Relaxed point defects in Li3Ga2N3 (P3m1)

Each is one defect in a periodic cell, named by the atoms that it adds and removes. Nearby atoms may have rearranged, and its site needn't be the most stable one. Unless it was free, the lattice is the bulk crystal's, which may come from another functional.

One interstitial N atom (Ga24Li36N37, charge -1), relaxed in r2SCAN:
97
Lattice="6.6134 0 -8.1393 -3.3067 5.7273 -8.1393 3.3067 5.7273 8.1393" pbc="T T T"
N 3.315 5.727 -16.063
Li 3.334 5.731 -14.046
Li 3.301 4.059 -11.634
Li 1.868 6.544 -11.628
Li 4.649 6.488 -11.583
N 4.957 4.599 -10.854
N 1.621 4.756 -10.859
N 3.164 7.708 -10.856
Ga 5.001 2.823 -10.136
Ga 0.034 5.7 -10.136
Ga 4.726 8.568 -10.054
Li 3.265 5.689 -9.902
N 4.946 2.827 -8.151
N 1.689 2.876 -8.161
N 0.023 5.756 -8.173
N 6.615 5.676 -8.083
N 4.928 8.605 -8.086
N 3.345 5.723 -7.959
Ga 0.006 3.83 -7.597
Ga 3.33 3.842 -7.56
Ga 6.613 3.779 -7.552
Ga -1.65 6.674 -7.561
Ga 1.705 6.683 -7.589
Ga 4.972 6.678 -7.553
Ga 3.293 9.573 -7.568
Ga 6.6 9.557 -7.575
Ga 4.975 0.937 -7.548
Li 1.603 2.922 -6.065
Li 0.026 5.672 -6.079
Li 4.889 8.623 -6.053
Li 1.729 8.651 -6.114
Li 5.018 2.885 -6.04
Li 6.626 5.632 -6.05
Li 3.325 5.739 -5.922
N 0.001 3.825 -5.672
N 6.614 3.788 -5.629
N 1.637 6.718 -5.612
N 3.299 9.57 -5.643
N 4.893 0.988 -5.52
N 3.311 3.76 -5.522
N -1.554 6.728 -5.521
N 5.035 6.714 -5.515
N 6.619 9.47 -5.532
Li -1.579 4.735 -4.86
Li 1.581 4.776 -4.858
Ga 0.081 7.686 -4.894
Li 3.304 7.716 -4.852
Li 4.919 10.479 -4.888
Ga 3.299 1.93 -4.793
Li 6.622 1.974 -4.837
Li 5.013 4.741 -4.848
Ga 6.629 7.626 -4.808
Li -0.031 3.791 -3.669
Li 6.584 3.799 -3.654
Li 3.367 9.593 -3.678
Li 1.44 0.845 -3.471
Li 3.266 4.123 -3.461
Li 8.506 6.493 -3.47
Li 4.765 6.568 -3.468
Li 1.891 6.598 -3.428
Li 0.038 9.811 -3.426
N 0.52 7.953 -3.08
N 3.267 1.954 -2.76
N 6.627 7.586 -2.757
N -0.006 1.944 -2.72
N 1.528 4.745 -2.706
N 8.183 4.678 -2.69
N 4.995 4.756 -2.717
N 3.416 7.746 -2.718
N 1.793 10.554 -2.717
N -0.599 7.278 -2.402
Ga 1.551 2.907 -1.997
Ga 4.956 2.919 -2.005
Ga 6.604 5.626 -1.993
Ga 4.949 8.644 -1.993
Ga 1.872 8.727 -2.009
Ga -0.128 5.521 -1.914
Li 3.33 5.778 -1.763
N 1.664 2.844 -0.033
N 4.937 2.877 -0.039
N 6.609 5.758 -0.021
N 1.637 8.586 -0.044
N 3.312 5.76 0.173
Ga 3.298 3.864 0.549
Ga 1.655 6.666 0.554
Ga 4.947 6.698 0.571
Li 1.608 2.894 2.078
Li 6.599 5.68 2.093
Li 1.714 8.626 2.054
Li 3.305 5.738 2.204
N 3.309 3.791 2.525
N 1.6 6.714 2.607
N 5.021 6.742 2.604
Li 1.613 4.701 3.285
Li 5.011 4.749 3.284
Li 3.302 7.698 3.265
Li 3.343 5.73 6.399

One interstitial N atom (Ga24Li36N37, charge -3), loosely relaxed in r2SCAN:
97
Lattice="6.6134 0 -8.1393 -3.3067 5.7273 -8.1393 3.3067 5.7273 8.1393" pbc="T T T"
N 3.332 5.763 -16.072
Li 3.335 5.744 -14.034
Li 3.303 4.051 -11.646
Li 1.884 6.527 -11.638
Li 4.6 6.464 -11.52
N 5.045 4.47 -11.074
N 3.097 7.842 -11.077
N 1.607 4.742 -10.864
Ga 5.031 2.825 -10.184
Ga 0.021 5.683 -10.139
Ga 4.866 8.526 -10.13
Li 3.38 5.742 -9.824
N 5.044 6.72 -9.724
N 4.959 2.85 -8.179
N 0.005 5.746 -8.176
N 4.943 8.786 -8.086
N 3.235 5.666 -7.869
Ga 4.964 6.683 -7.872
Ga 4.983 0.954 -7.569
Ga 0.005 3.82 -7.611
Ga 3.312 3.821 -7.554
Ga 6.661 3.788 -7.576
Ga -1.642 6.681 -7.559
Ga 1.669 6.671 -7.56
Ga 3.3 9.6 -7.577
Ga 6.597 9.596 -7.559
Li 1.612 2.905 -6.062
Li 5.031 2.898 -6.058
Li 0.011 5.671 -6.057
Li 6.578 5.672 -6.127
Li 1.719 8.64 -6.094
Li 4.883 8.574 -6.121
Li 3.37 5.769 -5.946
N 0.025 3.819 -5.698
N 6.618 3.811 -5.661
N 4.892 0.977 -5.551
N 1.607 6.73 -5.572
N 3.285 9.565 -5.64
N 3.324 3.739 -5.512
N -1.563 6.73 -5.531
N 5.033 6.721 -5.51
N 6.617 9.477 -5.538
Li 6.6 2.003 -4.864
Li -1.577 4.703 -4.872
Li 1.613 4.781 -4.886
Li 5.029 4.756 -4.867
Li 3.305 7.711 -4.857
Li 4.914 10.443 -4.905
Ga 3.323 1.92 -4.785
Ga 6.607 7.623 -4.821
Ga 0.047 7.684 -4.823
Li 0.033 3.784 -3.696
Li 6.601 3.851 -3.682
Li 3.333 9.571 -3.668
Li 1.454 0.835 -3.469
Li 3.287 4.135 -3.478
Li 4.746 6.575 -3.468
Li 1.831 6.601 -3.433
Li 0.005 9.793 -3.443
N 0.311 7.878 -2.975
N 3.262 1.926 -2.762
N 6.607 7.588 -2.757
N 0.034 1.909 -2.713
N 1.559 4.74 -2.734
N 8.188 4.722 -2.725
N 4.976 4.801 -2.695
N 3.364 7.737 -2.716
N 1.766 10.53 -2.716
Ga 1.57 2.908 -2.005
Ga 4.986 2.94 -2.043
Ga -0.122 5.623 -1.971
Ga 6.61 5.639 -2.003
Ga 4.926 8.629 -2.001
Ga 1.768 8.679 -2.042
Li 3.311 5.776 -1.769
N 4.95 2.866 -0.05
N 1.705 2.829 -0.042
N 6.611 5.789 -0.027
N 1.638 8.593 -0.044
N 4.986 8.582 -0.032
N 0.172 5.619 0.056
N 3.35 5.752 0.181
Ga 3.317 3.856 0.549
Ga 1.694 6.661 0.566
Ga 4.963 6.693 0.565
Li 1.612 2.899 2.085
Li 6.606 5.677 2.089
Li 1.713 8.628 2.06
Li 3.321 5.738 2.211
N 3.306 3.789 2.538
N 1.617 6.732 2.616
N 5.031 6.735 2.609
Li 1.592 4.744 3.247
Li 5.007 4.74 3.288
Li 3.307 7.701 3.27
Li 1.906 6.508 4.648
Li 3.339 5.728 6.384

One interstitial N atom (Ga24Li36N37, charge +2, atomic moments summing to 0.8 μB), loosely relaxed in r2SCAN:
97
Lattice="6.6134 0 -8.1393 -3.3067 5.7273 -8.1393 3.3067 5.7273 8.1393" pbc="T T T"
N 3.303 5.722 -16.098
Li 3.318 5.747 -14.06
Li 3.357 4.157 -11.707
Li 1.904 6.54 -11.646
Li 4.75 6.544 -11.632
N 1.585 4.723 -10.897
N 5.031 4.727 -10.873
N 3.312 7.688 -10.877
Ga 5.063 2.896 -10.146
Ga -0.005 5.668 -10.14
Ga 4.861 8.631 -10.145
Li 3.362 5.766 -9.896
N 4.944 2.841 -8.185
N -0.005 5.735 -8.195
N 4.972 8.582 -8.181
N 1.703 2.85 -8.141
N 3.317 5.715 -7.947
Ga 4.976 0.937 -7.574
Ga 0.012 3.823 -7.608
Ga 6.614 3.801 -7.61
Ga -1.674 6.666 -7.582
Ga 1.668 6.653 -7.593
Ga 4.953 6.673 -7.59
Ga 3.295 9.522 -7.607
Ga 3.349 3.836 -7.527
Ga 6.582 9.583 -7.534
Li 5.035 2.849 -6.076
Li 1.603 2.864 -6.089
Li -0.002 5.66 -6.09
Li 6.61 5.655 -6.093
Li 1.682 8.626 -6.106
Li 4.913 8.622 -6.084
Li 3.306 5.685 -5.924
N 0.01 3.807 -5.696
N 6.608 3.807 -5.691
N 3.3 9.509 -5.667
N 1.566 6.711 -5.573
N 5.043 6.712 -5.567
N 4.9 0.965 -5.542
N 3.318 3.72 -5.531
N -1.589 6.718 -5.547
N 6.617 9.491 -5.537
Li 3.296 7.624 -5.1
Li 6.627 1.97 -4.879
Li -1.563 4.748 -4.904
Li 1.602 4.673 -4.936
Li 5.017 4.673 -4.935
Ga -0.026 7.669 -4.855
Li 4.914 10.46 -4.911
Ga 3.31 1.874 -4.819
Ga 6.635 7.662 -4.849
Li 0.003 3.797 -3.7
Li 6.612 3.803 -3.696
Li 3.302 9.616 -3.72
Li 1.603 6.397 -3.617
Li 5.005 6.393 -3.612
Li 3.311 4.059 -3.535
Li 8.482 6.542 -3.501
N 3.305 7.089 -3.126
N 3.306 1.872 -2.773
N 0.005 7.637 -2.775
N 6.608 7.63 -2.772
N 1.715 10.456 -2.765
N -0.004 1.961 -2.75
N 1.578 4.692 -2.732
N 5.038 4.693 -2.724
N 8.197 4.73 -2.735
N 3.305 7.96 -2.305
Ga 1.579 2.86 -2.01
Ga 5.034 2.863 -2.006
Ga -0.01 5.597 -1.971
Ga 6.627 5.597 -1.964
Ga 1.371 8.813 -1.88
Ga 5.241 8.806 -1.877
Li 3.306 5.406 -1.738
N 1.674 2.838 -0.05
N 4.934 2.834 -0.044
N 0 5.733 -0.037
N 6.617 5.725 -0.023
N 1.612 8.594 -0.004
N 3.299 5.737 0.157
Ga 3.297 3.834 0.552
Ga 4.951 6.648 0.567
Ga 1.655 6.668 0.56
Li 1.579 2.894 2.035
Li 1.72 8.633 2.045
Li 6.618 5.634 2.053
Li 3.294 5.734 2.198
N 3.291 3.763 2.572
N 1.59 6.721 2.587
N 5.022 6.695 2.588
Li 1.564 4.745 3.224
Li 5 4.731 3.215
Li 3.301 7.696 3.243
Li 3.253 4.158 4.56
Li 4.708 6.541 4.621
Li 3.256 5.773 6.375

One interstitial N atom (Ga24Li36N37, charge -2, atomic moments summing to 0.7 μB), loosely relaxed in r2SCAN:
97
Lattice="6.6134 0 -8.1393 -3.3067 5.7273 -8.1393 3.3067 5.7273 8.1393" pbc="T T T"
N 3.33 5.766 -16.07
Li 3.33 5.744 -14.035
Li 3.3 4.051 -11.648
Li 1.873 6.535 -11.643
Li 4.671 6.507 -11.562
N 5.03 4.518 -11.017
N 3.128 7.81 -11.02
N 1.608 4.747 -10.86
Ga 5.02 2.823 -10.174
Ga 0.016 5.677 -10.138
Ga 4.814 8.588 -10.124
Li 3.328 5.734 -9.872
N 5.126 6.762 -9.72
N 4.96 2.849 -8.18
N 1.68 2.864 -8.173
N 0.012 5.746 -8.174
N 4.948 8.771 -8.099
N 3.265 5.691 -7.911
Ga 4.981 6.688 -7.812
Ga 4.979 0.953 -7.567
Ga 0 3.819 -7.607
Ga 3.316 3.83 -7.566
Ga 6.658 3.781 -7.573
Ga -1.64 6.678 -7.558
Ga 1.674 6.679 -7.567
Ga 3.298 9.601 -7.577
Ga 6.606 9.6 -7.561
Li 1.607 2.908 -6.068
Li 5.026 2.898 -6.063
Li 0.01 5.671 -6.058
Li 6.594 5.664 -6.117
Li 1.721 8.639 -6.09
Li 4.888 8.59 -6.116
Li 3.361 5.766 -5.955
N 0.018 3.821 -5.69
N 6.617 3.806 -5.659
N 1.611 6.728 -5.567
N 3.292 9.565 -5.647
N 4.892 0.984 -5.546
N 3.319 3.748 -5.527
N -1.565 6.728 -5.519
N 5.035 6.721 -5.542
N 6.618 9.478 -5.537
Li 6.6 1.996 -4.859
Li -1.582 4.709 -4.867
Li 1.609 4.775 -4.887
Li 5.023 4.758 -4.88
Li 3.31 7.712 -4.866
Li 4.914 10.451 -4.904
Ga 3.313 1.924 -4.798
Ga 6.609 7.622 -4.828
Ga 0.046 7.675 -4.817
Li 0.019 3.779 -3.697
Li 6.584 3.845 -3.685
Li 3.334 9.57 -3.672
Li 1.444 0.829 -3.476
Li 3.286 4.13 -3.49
Li 4.74 6.571 -3.481
Li 1.846 6.59 -3.437
Li 0.004 9.792 -3.44
N 0.282 7.843 -2.933
N 3.268 1.925 -2.768
N 6.603 7.594 -2.765
N 0.022 1.923 -2.719
N 1.563 4.728 -2.735
N 8.178 4.726 -2.728
N 4.981 4.786 -2.711
N 3.359 7.735 -2.724
N 1.759 10.518 -2.719
Ga 1.577 2.894 -2.005
Ga 4.972 2.935 -2.035
Ga -0.078 5.567 -1.965
Ga 6.6 5.651 -2.006
Ga 4.918 8.63 -2.002
Ga 1.77 8.674 -2.028
Li 3.317 5.763 -1.766
N 1.7 2.827 -0.039
N 4.951 2.87 -0.049
N 6.607 5.786 -0.032
N 1.635 8.589 -0.04
N 0.165 5.625 0.05
N 3.352 5.741 0.186
Ga 3.315 3.849 0.558
Ga 1.704 6.66 0.57
Ga 4.96 6.698 0.567
Li 1.613 2.896 2.089
Li 6.606 5.678 2.087
Li 1.713 8.626 2.06
Li 3.323 5.732 2.218
N 3.309 3.778 2.559
N 1.614 6.727 2.614
N 5.028 6.735 2.606
Li 1.593 4.739 3.255
Li 5.011 4.741 3.285
Li 3.307 7.698 3.263
Li 1.901 6.51 4.645
Li 3.333 5.732 6.386

One interstitial Li atom (Ga24Li37N36, charge +1), loosely relaxed in r2SCAN:
97
Lattice="6.6134 0 -8.1393 -3.3067 5.7273 -8.1393 3.3067 5.7273 8.1393" pbc="T T T"
N 3.324 5.719 -16.097
Li 3.321 5.728 -14.072
Li 3.348 4.144 -11.663
Li 1.914 6.552 -11.643
Li 4.737 6.56 -11.628
N 5.04 4.747 -10.878
N 1.605 4.762 -10.898
N 3.311 7.713 -10.875
Ga 5.037 2.915 -10.152
Ga 0.008 5.671 -10.162
Ga 4.886 8.642 -10.152
Li 3.319 5.75 -9.905
N 4.937 2.845 -8.191
N 0 5.762 -8.192
N 4.982 8.571 -8.185
N 3.294 5.719 -7.953
Ga 4.991 0.939 -7.586
Ga 3.303 3.826 -7.583
Ga 6.602 3.811 -7.608
Ga 0.004 3.884 -7.582
Ga -1.665 6.687 -7.577
Ga 1.668 6.681 -7.575
Ga 4.932 6.666 -7.58
Ga 3.317 9.539 -7.608
Ga 6.618 9.557 -7.584
Li 1.588 2.89 -6.075
Li 5.015 2.89 -6.094
Li 0.008 5.689 -6.059
Li 1.714 8.633 -6.087
Li 4.909 8.621 -6.092
Li 6.564 5.647 -6.046
Li 3.301 5.723 -5.926
N 0.004 3.832 -5.682
N 6.604 3.814 -5.687
N 3.316 9.54 -5.683
N 4.911 0.986 -5.551
N 3.297 3.73 -5.559
N 6.628 9.471 -5.556
N -1.582 6.731 -5.547
N 1.595 6.732 -5.539
N 5.01 6.719 -5.537
Li 6.621 1.98 -4.895
Li 1.596 4.747 -4.885
Li 5.002 4.725 -4.879
Li -1.576 4.753 -4.895
Li 3.307 7.712 -4.89
Li 4.922 10.457 -4.891
Ga 3.323 1.896 -4.823
Ga 6.597 7.643 -4.812
Ga 0.004 7.658 -4.82
Li 0.006 3.83 -3.684
Li 6.603 3.811 -3.689
Li 3.312 9.561 -3.689
Li 1.418 0.832 -3.496
Li 3.299 4.025 -3.535
Li 1.907 6.547 -3.47
Li 4.694 6.536 -3.468
Li 8.484 6.554 -3.479
N 3.308 1.907 -2.782
N 6.616 7.646 -2.781
N -0.002 7.655 -2.782
N 1.712 10.496 -2.757
N -0.003 1.989 -2.747
N 1.597 4.728 -2.737
N 5.011 4.722 -2.736
N 8.187 4.744 -2.74
N 3.306 7.749 -2.697
Ga 1.633 8.697 -2.072
Ga 4.982 8.689 -2.071
Ga 1.576 2.895 -2.009
Ga 5.034 2.889 -2.008
Ga 6.603 5.643 -2.01
Ga 0.007 5.653 -2.009
Li 3.303 5.437 -1.796
Li 3.306 7.48 -0.813
N 1.673 8.554 -0.069
N 4.944 8.551 -0.072
N 1.673 2.866 -0.046
N 4.946 2.858 -0.043
N -0.016 5.734 -0.039
N 6.628 5.734 -0.041
N 3.303 5.77 0.163
Ga 3.31 3.843 0.563
Ga 1.587 6.632 0.637
Ga 5.021 6.63 0.631
Li 1.594 2.906 2.052
Li 6.659 5.64 2.082
Li 1.719 8.624 2.065
Li 3.304 5.74 2.223
N 3.306 3.77 2.581
N 1.575 6.713 2.607
N 5.034 6.708 2.602
Li 1.571 4.743 3.248
Li 5.028 4.742 3.248
Li 3.301 7.713 3.27
Li 3.275 4.155 4.611
Li 3.303 5.751 6.371

One interstitial Ga atom (Ga25Li36N36, charge +3), loosely relaxed in r2SCAN:
97
Lattice="6.6134 0 -8.1393 -3.3067 5.7273 -8.1393 3.3067 5.7273 8.1393" pbc="T T T"
N 3.277 5.755 -16.117
Li 3.261 5.753 -14.06
Li 3.325 4.136 -11.67
Li 4.701 6.607 -11.663
Li 1.89 6.564 -11.643
N 1.583 4.711 -10.917
N 5.052 4.804 -10.901
N 3.304 7.799 -10.923
Ga 5.029 2.97 -10.166
Ga -0.002 5.551 -10.209
Ga 4.89 8.702 -10.167
Li 3.324 5.758 -9.914
N 1.68 2.896 -8.196
N 4.949 2.89 -8.208
N -0.007 5.819 -8.228
N 4.97 8.619 -8.214
N 3.334 5.754 -7.969
Ga 4.968 0.988 -7.588
Ga 0.01 3.869 -7.627
Ga 3.326 3.867 -7.595
Ga 6.599 3.869 -7.629
Ga 4.956 6.722 -7.601
Ga 3.31 9.579 -7.629
Ga 6.6 9.604 -7.594
Ga -1.748 6.676 -7.538
Ga 1.731 6.668 -7.546
Li 5.021 2.927 -6.1
Li 1.601 2.954 -6.096
Li -0.009 5.724 -6.106
Li 6.616 5.709 -6.108
Li 1.7 8.664 -6.103
Li 4.913 8.668 -6.111
Li 3.346 5.736 -5.942
N 0.015 3.894 -5.709
N 6.608 3.872 -5.71
N 3.298 9.553 -5.711
N 4.888 1.018 -5.556
N 3.313 3.773 -5.559
N -1.611 6.772 -5.562
N 1.584 6.767 -5.566
N 5.042 6.764 -5.574
N 6.62 9.522 -5.569
Li 3.315 7.701 -4.989
Ga 3.308 1.919 -4.858
Li 6.592 2.026 -4.91
Li -1.602 4.809 -4.925
Li 1.614 4.803 -4.941
Li 5.016 4.785 -4.936
Ga -0.032 7.699 -4.86
Ga 6.643 7.7 -4.871
Li 4.885 10.48 -4.898
Li -0.033 3.909 -3.744
Li 6.65 3.891 -3.744
Li 3.304 9.479 -3.732
Li 3.307 4.01 -3.593
Li 1.782 6.664 -3.599
Li 4.843 6.658 -3.605
Li 1.413 0.846 -3.507
N 3.3 1.957 -2.78
N -0.001 2.076 -2.794
N 8.175 4.802 -2.772
N -0.005 7.691 -2.811
N 6.623 7.68 -2.802
N 1.721 10.445 -2.788
N 1.694 4.871 -2.669
N 4.922 4.867 -2.667
N 3.308 7.618 -2.66
Ga 1.51 2.976 -2.055
Ga 5.097 2.972 -2.053
Ga -0.044 5.757 -2.007
Ga 6.66 5.752 -2.003
Ga 1.659 8.665 -2.004
Ga 4.958 8.656 -2.002
Ga 3.311 5.788 -1.866
Li 3.3 1.922 -0.813
N 1.702 2.886 -0.083
N 4.902 2.877 -0.083
N 0.013 5.797 -0.065
N 6.607 5.785 -0.058
N 1.638 8.635 -0.063
N 3.309 5.799 0.052
Ga 3.3 3.923 0.608
Ga 4.994 6.744 0.569
Ga 1.631 6.759 0.563
Li 1.569 2.946 2.038
Li 6.62 5.669 2.042
Li 1.729 8.704 2.033
Li 3.315 5.811 2.207
N 3.295 3.821 2.562
N 5.014 6.75 2.564
N 1.615 6.773 2.551
Li 1.593 4.81 3.209
Li 5.029 4.768 3.234
Li 3.319 7.779 3.226
Li 3.286 4.148 4.61
Li 1.901 6.614 4.607
Li 3.283 5.768 6.361

One interstitial Ga atom (Ga25Li36N36, charge +1), loosely relaxed in r2SCAN:
97
Lattice="6.6134 0 -8.1393 -3.3067 5.7273 -8.1393 3.3067 5.7273 8.1393" pbc="T T T"
N 3.347 5.798 -16.075
Li 3.324 5.77 -14.043
Li 4.888 6.649 -11.762
Li 3.26 4.133 -11.591
Li 1.906 6.5 -11.588
N 1.512 4.709 -10.851
N 4.978 4.77 -10.841
N 3.299 7.682 -10.848
Ga -0.119 5.716 -10.205
Ga 5.001 2.887 -10.131
Ga 4.97 8.661 -10.081
Ga 3.959 6.121 -9.707
Li 1.736 4.833 -8.98
N 1.659 2.891 -8.204
N 4.968 2.879 -8.165
N 0.014 5.749 -8.209
N 5.027 8.779 -8.128
N 3.131 5.633 -7.977
Ga 5.117 6.786 -7.698
Ga 4.998 0.967 -7.562
Ga -0.055 3.812 -7.565
Ga 6.665 3.825 -7.575
Ga -1.636 6.718 -7.575
Ga 3.336 9.622 -7.586
Ga 3.341 3.757 -7.493
Ga 1.616 6.773 -7.512
Ga 6.65 9.652 -7.537
Li 0.006 5.681 -6.052
Li 6.641 5.674 -6.09
Li 1.737 8.704 -6.077
Li 4.916 8.663 -6.1
Li 1.582 2.92 -6.039
Li 5.059 2.895 -6.039
Li 3.35 5.761 -5.988
N -0.011 3.849 -5.657
N 6.636 3.82 -5.652
N 3.313 9.587 -5.666
N 5.039 6.739 -5.614
N 1.615 6.757 -5.552
N 4.913 1.006 -5.517
N 3.325 3.76 -5.524
N -1.545 6.755 -5.547
N 6.625 9.513 -5.505
Li 6.618 1.985 -4.874
Li -1.616 4.748 -4.878
Li 5.046 4.742 -4.896
Li 1.61 4.772 -4.886
Li 3.324 7.728 -4.915
Li 4.897 10.479 -4.888
Ga 3.321 1.92 -4.792
Ga 0.059 7.706 -4.838
Ga 6.611 7.658 -4.825
Li 6.64 3.813 -3.662
Li -0.014 3.875 -3.657
Li 3.281 9.547 -3.693
Li 3.298 4.115 -3.491
Li 4.701 6.502 -3.542
Li 1.881 6.564 -3.506
Li 8.49 6.554 -3.482
N 3.284 1.931 -2.761
N 6.596 7.632 -2.771
N 0.052 7.687 -2.804
N 3.286 7.694 -2.769
N 1.674 10.488 -2.751
N -0.025 2.029 -2.724
N 5.033 4.726 -2.739
N 8.196 4.739 -2.727
N 1.569 4.765 -2.743
Ga 4.868 8.516 -2.068
Ga 1.564 2.944 -1.995
Ga 4.99 2.922 -2
Ga 6.611 5.649 -1.999
Ga 1.72 8.652 -2.015
Ga 0.05 5.733 -1.937
Li 3.298 5.75 -1.76
N 1.708 2.874 -0.039
N 4.969 2.897 -0.039
N 0.181 5.709 0.017
N 6.631 5.805 -0.038
N 1.634 8.602 -0.037
N 3.365 5.763 0.192
Ga 3.323 3.883 0.563
Ga 1.743 6.694 0.602
Ga 4.973 6.708 0.572
Li 1.625 2.923 2.075
Li 6.624 5.701 2.076
Li 1.697 8.64 2.097
Li 3.335 5.761 2.234
N 3.326 3.794 2.587
N 1.611 6.747 2.625
N 5.033 6.761 2.609
Li 1.602 4.765 3.258
Li 5.029 4.784 3.266
Li 3.284 7.747 3.281
Li 3.294 4.118 4.642
Li 4.658 6.588 4.63
Li 3.292 5.746 6.391

N in place of one Li atom (Ga24Li35N37, charge +2), loosely relaxed in r2SCAN:
96
Lattice="6.6134 0 -8.1393 -3.3067 5.7273 -8.1393 3.3067 5.7273 8.1393" pbc="T T T"
N 3.313 5.727 -16.098
Li 3.305 5.714 -14.072
Li 3.294 4.125 -11.628
Li 1.838 6.535 -11.577
Li 4.722 6.541 -11.598
N 1.581 4.725 -10.866
N 5.037 4.742 -10.872
N 3.288 7.719 -10.864
Ga 4.999 2.893 -10.22
Ga -0.008 5.616 -10.13
Ga 4.898 8.631 -10.139
Li 3.28 5.723 -9.895
N 4.95 2.857 -8.188
N -0.009 5.751 -8.17
N 4.971 8.594 -8.191
Ga 6.597 3.839 -8.094
N 1.616 8.564 -8.133
N 3.297 5.723 -7.942
Ga 4.989 0.922 -7.572
Ga -0.009 3.823 -7.616
Ga 3.254 3.837 -7.636
Ga -1.673 6.67 -7.585
Ga 4.908 6.706 -7.629
Ga 3.288 9.548 -7.6
Ga 6.623 9.563 -7.593
Ga 1.666 6.659 -7.524
Li 4.919 2.885 -6.166
Li 6.589 5.757 -6.177
Li 1.549 2.855 -6.107
Li -0.026 5.665 -6.075
Li 1.691 8.628 -6.063
Li 4.918 8.683 -6.103
Li 3.471 5.631 -5.871
N -0.01 3.816 -5.692
N 3.3 9.551 -5.683
N 3.246 3.681 -5.607
N 5.053 6.797 -5.606
N 4.919 1.032 -5.535
N 6.454 3.92 -5.477
N 1.576 6.716 -5.527
N -1.644 6.773 -5.544
N 6.625 9.49 -5.546
N 5.482 4.481 -5.045
Li -1.603 4.739 -4.884
Li 1.595 4.743 -4.912
Li 3.307 7.703 -4.904
Li 4.897 10.478 -4.867
Ga 3.279 1.884 -4.808
Li 6.576 1.857 -4.755
Ga -0.025 7.643 -4.822
Ga 6.631 7.671 -4.812
Li 0.013 3.823 -3.707
Li 3.305 9.535 -3.697
Li 3.462 4.156 -3.597
Li 4.747 6.403 -3.582
Li 1.918 6.543 -3.532
Li 8.507 6.563 -3.458
Li 0.02 9.788 -3.451
Li 6.544 3.853 -3.44
N 3.315 1.9 -2.769
N 1.617 4.741 -2.762
N -0.013 7.641 -2.778
N 6.628 7.633 -2.776
N 3.319 7.679 -2.771
N 0.011 1.992 -2.735
N 8.189 4.74 -2.736
N 1.718 10.444 -2.725
N 5.028 4.738 -2.523
Ga 1.651 2.9 -2.1
Ga 0.027 5.699 -2.091
Ga 1.747 8.609 -2.02
Ga 4.877 8.6 -2.039
Ga 4.996 2.856 -1.933
Ga 6.645 5.695 -1.946
Li 3.296 5.743 -1.769
N 0.002 5.753 -0.057
N 1.632 8.568 -0.053
N 4.958 8.567 -0.069
N 1.639 2.876 -0.044
N 6.63 5.76 -0.007
N 3.316 5.721 0.185
Ga 1.705 6.683 0.546
Ga 3.306 3.846 0.568
Ga 4.95 6.669 0.558
Li 1.528 2.932 2.019
Li 1.712 8.618 2.043
Li 6.619 5.664 2.06
Li 3.315 5.732 2.209
N 3.23 3.758 2.603
N 1.572 6.683 2.591
N 5.011 6.701 2.602
Li 5.014 4.738 3.265
Li 3.3 7.697 3.264
Li 1.685 4.818 3.378
Li 4.706 6.511 4.655
Li 3.325 5.722 6.377

N in place of one Li atom (Ga24Li35N37, charge +4), loosely relaxed in r2SCAN:
96
Lattice="6.6134 0 -8.1393 -3.3067 5.7273 -8.1393 3.3067 5.7273 8.1393" pbc="T T T"
N 3.306 5.728 -16.083
Li 3.347 5.742 -14.039
Li 3.395 4.042 -11.578
Li 1.918 6.657 -11.584
Li 4.616 6.481 -11.442
N 5.099 4.69 -10.844
N 3.313 7.801 -10.85
N 2.083 5.064 -10.301
Ga 4.927 8.682 -10.166
Ga 5.091 2.869 -10.132
Ga -0.31 5.893 -10.028
N 2.972 5.526 -9.618
N 3.233 5.692 -8.342
N 4.965 2.815 -8.185
N -0.029 5.766 -8.162
N 4.984 8.6 -8.205
Ga 5.061 6.729 -7.668
Ga 4.974 0.909 -7.574
Ga 3.321 3.62 -7.567
Ga -0.022 3.822 -7.604
Ga 6.628 3.818 -7.608
Ga 1.511 6.788 -7.553
Ga 3.311 9.548 -7.615
Ga 6.627 9.577 -7.584
Ga -1.723 6.713 -7.516
Li 1.564 2.883 -6.069
Li 5.065 2.854 -6.068
Li 6.623 5.647 -6.105
Li -0.022 5.659 -6.059
Li 4.895 8.599 -6.124
Li 1.709 8.661 -6.06
Li 3.291 5.705 -5.955
N -0.003 3.824 -5.694
N 6.621 3.819 -5.689
N 4.979 6.682 -5.67
N 3.325 9.554 -5.68
N 3.31 3.747 -5.616
N 1.613 6.712 -5.603
N 4.903 0.972 -5.506
N -1.59 6.726 -5.512
N 6.593 9.476 -5.515
Li 4.94 10.48 -5.131
Li 5.021 4.709 -4.965
Li 3.319 7.702 -4.967
Li 6.661 1.986 -4.863
Li 1.592 4.744 -4.92
Li -1.58 4.758 -4.865
Ga 6.594 7.627 -4.853
Ga 3.304 1.884 -4.827
Ga -0.027 7.651 -4.795
Li 0.048 3.788 -3.727
Li 6.619 3.876 -3.729
Li 3.275 9.514 -3.731
Li 4.685 6.462 -3.627
Li 3.315 4.086 -3.531
Li 1.906 6.555 -3.529
N 3.325 1.926 -2.775
N 1.618 4.737 -2.775
N 5.023 4.757 -2.762
N 6.598 7.629 -2.79
N 0.048 7.651 -2.772
N 3.34 7.753 -2.787
N 1.804 10.476 -2.768
N 0.017 1.972 -2.749
N 8.225 4.763 -2.747
Ga 1.57 2.936 -2.007
Ga 5.034 2.973 -1.994
Ga 6.629 5.619 -2.01
Ga 0.063 5.658 -2.029
Ga 1.726 8.634 -1.996
Ga 4.925 8.192 -1.895
Li 3.296 5.652 -1.768
N 0.021 5.736 -0.076
N 1.642 8.59 -0.053
N 1.67 2.851 -0.048
N 4.933 2.89 -0.045
N 6.606 5.74 -0.044
N 4.958 8.555 -0.041
N 3.298 5.731 0.177
Ga 3.28 3.853 0.576
Ga 4.931 6.609 0.607
Ga 1.676 6.685 0.562
Li 1.605 2.921 2.077
Li 6.598 5.663 2.051
Li 1.696 8.643 2.069
Li 3.276 5.722 2.226
N 3.315 3.753 2.606
N 1.568 6.729 2.586
N 5.015 6.719 2.595
Li 5.027 4.758 3.229
Li 3.266 7.709 3.226
Li 1.599 4.748 3.251
Li 3.328 4.114 4.63
Li 1.876 6.55 4.617
Li 4.647 6.558 4.557
Li 3.239 5.78 6.384
